Relaxed surfaces of FeTaF64Sb7B7 (Pm)

Miller indices refer to the conventional cell with roughly a = 11.5 Å, b = 13.1 Å, c = 7.4 Å, beta = 112.7°. A slab's termination, or an adsorbate's site, needn't be the most stable one. Unless it was free, the lattice is the bulk crystal's, which may come from another functional.

A (10-1) slab (14 B, 128 F, 2 Fe, 14 Sb and 2 Ta atoms, net moment 10 μB), relaxed in r2SCAN+rVV10 with the first 71 atoms held:
160
Lattice="10.9716 0 0 0 13.0923 0 0 0 30.4723" pbc="T T F"
B 3.852 3.283 11.912
B 3.852 9.809 11.912
F 5.384 3.256 12.044
F 5.384 9.836 12.044
F 9.559 3.137 12.269
F 9.559 9.956 12.269
F 10.196 0 12.801
Sb 0.887 6.546 12.838
F 10.016 6.546 12.905
Ta 1.09 0 13.011
F 1.063 1.882 12.957
F 0.998 4.697 12.995
F 0.998 8.395 12.995
F 1.063 11.21 12.957
F 2.957 0 13.131
F 3.627 3.229 13.434
F 3.627 9.863 13.434
F 2.84 6.546 13.501
F 5.402 5.13 13.906
F 5.402 7.963 13.906
F 5.524 1.434 13.994
F 7.416 3.344 14.024
F 7.416 9.749 14.024
F 5.524 11.658 13.994
Sb 5.572 3.286 14.106
Sb 5.572 9.806 14.106
F 7.898 0 14.573
F 7.857 6.546 14.626
F 9.962 2.134 14.94
F 1.084 6.546 14.895
F 9.962 10.959 14.94
F 0.964 0 14.972
F 9.932 4.446 15.01
B 2.623 6.546 15.02
F 9.932 8.647 15.01
B 10.342 3.279 15.462
F 3.016 5.39 15.525
F 3.016 7.702 15.525
B 10.342 9.814 15.462
F 3.153 1.481 15.626
F 0.918 3.306 15.6
F 0.918 9.786 15.6
F 3.153 11.611 15.626
F 5.152 3.359 15.899
F 5.152 9.733 15.899
Fe 2.493 0 16.328
Sb 7.395 0 16.346
Sb 7.398 6.546 16.411
F 5.552 0 16.472
F 7.524 1.848 16.502
F 5.556 6.546 16.464
F 7.524 11.244 16.502
F 7.543 4.7 16.575
F 7.543 8.392 16.575
F 9.358 0 16.994
F 10.145 3.219 17.003
F 10.145 9.873 17.003
F 9.362 6.546 17.058
F 1.061 1.385 17.371
F 1.061 11.708 17.371
F 0.956 5.123 17.542
F 0.956 7.969 17.542
Sb 1.118 3.277 17.636
F 2.954 3.301 17.639
Sb 1.118 9.816 17.636
F 2.954 9.792 17.639
F 3.255 0 18.147
F 3.374 6.546 18.18
F 7.615 0 18.406
B 9.135 0 18.53
F 7.61 6.546 18.463
F 5.683 0 7.431
F 5.777 6.546 7.46
F 7.822 4.328 7.848
F 7.822 8.764 7.848
F 7.978 2.028 7.851
F 7.978 11.064 7.851
F 0.82 1.403 8.284
B 8.296 3.209 8.345
B 8.296 9.883 8.345
F 0.82 11.689 8.284
F 9.831 3.307 8.471
F 9.831 9.785 8.471
Sb 5.309 0 9.239
F 3.501 6.546 9.245
Fe 0.487 0 9.282
F 3.451 0 9.267
Sb 5.346 6.546 9.257
F 5.448 1.843 9.386
F 5.48 4.701 9.425
F 5.48 8.391 9.425
F 5.448 11.249 9.386
F 7.271 0 9.85
F 8.106 3.184 9.887
F 7.31 6.546 9.882
F 8.106 9.908 9.887
F 9.985 1.348 10.228
F 9.985 11.744 10.228
F 0.917 3.207 10.428
F 9.939 5.1 10.395
F 9.939 7.992 10.395
F 0.917 9.886 10.428
Sb 10.051 3.256 10.51
Sb 10.051 9.837 10.51
F 1.304 0 10.998
F 1.35 6.546 11.05
F 5.545 0 11.293
F 3.438 2.166 11.336
F 5.572 6.546 11.31
F 3.438 10.927 11.336
B 7.066 0 11.413
F 3.462 4.462 11.447
B 7.1 6.546 11.425
F 3.462 8.63 11.447
F 7.496 1.156 11.876
F 7.515 5.389 11.905
F 7.515 7.703 11.905
F 7.496 11.936 11.876
F 5.483 2.168 18.446
F 5.483 10.925 18.446
F 5.482 4.469 18.584
B 9.135 6.546 18.599
F 5.482 8.623 18.584
F 9.547 1.157 19.014
B 5.86 3.281 19.04
B 5.86 9.811 19.04
F 9.547 11.936 19.014
F 9.539 5.391 19.091
F 9.539 7.702 19.091
F 7.411 3.278 19.178
F 7.411 9.814 19.178
F 0.541 3.161 19.373
F 0.541 9.931 19.373
F 1.163 0 19.807
F 2.993 1.876 19.982
Sb 2.901 6.546 19.967
F 2.993 11.216 19.982
F 2.985 4.698 20.108
F 1.053 6.546 20.058
F 2.985 8.394 20.108
Ta 3.009 0 20.225
F 4.888 0 20.288
F 5.625 3.212 20.539
F 5.625 9.88 20.539
F 4.847 6.546 20.62
F 7.498 1.413 21.051
F 7.408 5.096 21.069
F 7.408 7.997 21.069
F 7.498 11.68 21.051
Sb 7.581 3.252 21.236
Sb 7.581 9.84 21.236
F 9.425 3.311 21.275
F 9.425 9.782 21.275
F 3.093 6.546 22.019
F 2.777 0 22.055
B 4.629 6.546 22.155
F 5.025 5.394 22.657
F 5.025 7.698 22.657
F 7.087 3.231 23.014
F 7.087 9.861 23.014

A (011) slab (14 B, 128 F, 2 Fe, 14 Sb and 2 Ta atoms, net moment 10 μB), relaxed in r2SCAN+rVV10 with the first 84 atoms held:
160
Lattice="11.4457 0 0 2.8579 14.766 0 0 0 30.1435" pbc="T T F"
F 1.41 5.622 11.986
F 7.118 5.865 12.001
Sb 2.849 1.964 12.107
Sb 8.564 1.973 12.089
Fe 10.507 9.21 12.37
F 3.991 12.816 12.498
F 7.488 12.775 12.495
F 13.195 12.794 12.48
F 9.728 12.859 12.524
F 5.77 10.387 12.611
F 8.736 10.472 12.944
F 11.461 10.588 12.932
F 8.554 3.524 13.114
F 2.887 10.454 13.086
F 2.86 3.5 13.155
F 5.704 3.604 13.504
F 11.44 3.571 13.519
F 1.738 1.16 13.648
F 3.984 1.165 13.64
F 7.438 1.172 13.625
F 9.681 1.172 13.626
Sb 2.854 12.042 14.046
Sb 8.616 12.037 14.034
F 4.384 8.29 14.134
F 9.971 8.332 14.052
F 7.286 8.27 14.173
F 12.812 8.278 14.157
F 8.627 6.015 14.425
F 2.891 6.06 14.413
F 5.771 5.671 14.541
F 11.489 5.663 14.491
B 2.861 0.676 14.577
B 8.565 0.684 14.561
B 11.461 4.349 14.59
B 5.744 4.358 14.584
F 5.726 14.121 14.609
F 11.416 14.129 14.594
F 2.846 13.798 14.666
F 8.548 13.756 14.733
F 7.118 11.427 14.902
F 4.348 11.592 15.034
Sb 2.887 7.793 15.087
F 10.052 11.529 15.06
F 12.855 11.578 15.093
Ta 8.615 7.657 15.347
F 6.87 3.838 15.52
F 1.133 3.883 15.541
F 10.338 3.91 15.548
F 4.63 3.909 15.572
F 2.868 1.406 15.679
F 8.558 1.413 15.663
F 5.69 1.513 16.049
F 11.434 1.544 15.976
F 2.891 9.337 16.122
F 8.627 9.353 16.166
F 10.002 7.076 16.461
F 5.771 9.455 16.515
F 11.489 9.5 16.492
F 1.777 6.984 16.639
F 4.02 6.993 16.62
F 7.296 6.983 16.639
Sb 5.759 3.069 17.058
Sb 11.442 3.057 17.061
F 4.32 14.087 17.176
F 7.08 14.088 17.172
F 10.044 14.09 17.168
F 12.82 14.083 17.182
F 2.86 11.834 17.502
F 8.554 11.854 17.458
F 8.603 4.803 17.616
F 2.912 5.181 17.597
B 2.89 6.501 17.563
B 5.744 10.172 17.616
B 11.461 10.171 17.627
F 5.704 11.488 17.616
F 5.879 4.859 17.717
F 11.44 11.495 17.652
F 11.475 4.753 17.813
F 1.491 2.505 17.996
F 9.997 2.464 18.04
F 7.194 2.519 18.062
F 4.26 2.707 18.055
Sb 8.564 13.582 18.143
Sb 2.849 13.572 18.161
F 8.435 7.071 7.426
F 2.926 7.003 7.476
F 4.271 11.483 8.035
F 7.17 11.481 8.019
F 5.734 9.22 8.384
B 2.884 7.623 8.637
B 8.571 7.668 8.585
F 2.827 8.942 8.707
F 8.68 8.978 8.697
Sb 5.724 10.961 9.041
F 9.685 7.003 9.411
F 1.767 7.021 9.512
F 4.007 7.104 9.55
F 7.459 7.165 9.566
F 2.923 4.702 9.953
F 8.528 4.719 10.001
F 5.749 12.49 10.092
F 2.886 12.619 10.445
F 8.655 12.545 10.475
F 4.621 10.149 10.594
F 6.868 10.154 10.563
Sb 2.886 6.203 11.043
Sb 8.598 6.273 11.001
F 1.395 2.493 11.101
F 4.312 2.477 11.107
F 7.103 2.481 11.082
F 10.018 2.498 11.081
F 11.364 8.37 11.096
F 2.851 0.229 11.439
F 8.564 0.237 11.422
F 5.758 8.34 11.54
B 5.737 9.661 11.515
F 8.551 14.612 11.496
F 8.758 8.083 11.644
B 2.881 13.311 11.572
B 8.596 13.299 11.558
F 2.861 14.635 11.556
F 2.832 7.906 11.784
F 10.114 5.828 11.94
F 4.401 5.699 11.964
Fe 7.652 6.029 18.489
F 4.643 9.623 18.535
F 10.34 9.636 18.518
F 12.58 9.663 18.534
F 6.876 9.713 18.559
F 2.905 7.236 18.657
F 5.904 7.355 19.02
F 8.637 7.429 18.959
F 5.695 0.375 19.141
F 11.491 7.309 19.059
F 11.445 0.353 19.18
F 3.979 12.776 19.685
F 7.455 12.778 19.672
F 9.701 12.786 19.659
F 13.176 12.773 19.688
F 4.475 5.18 20.053
F 7.172 5.17 20.086
Sb 11.446 8.845 20.09
Sb 5.779 8.91 20.117
F 5.789 2.969 20.454
F 2.859 10.899 20.52
F 8.591 10.911 20.513
B 2.857 12.218 20.597
B 8.592 12.231 20.582
F 11.425 10.606 20.694
F 5.702 10.66 20.734
F 4.238 8.375 20.952
F 12.927 8.384 21.086
F 7.25 8.491 21.128
F 10.055 8.33 21.18
Ta 5.629 4.573 21.43
F 2.857 12.849 21.746
F 8.593 12.869 21.726
F 5.784 6.39 21.938
F 7.073 4.11 22.521
F 4.303 4.065 22.598
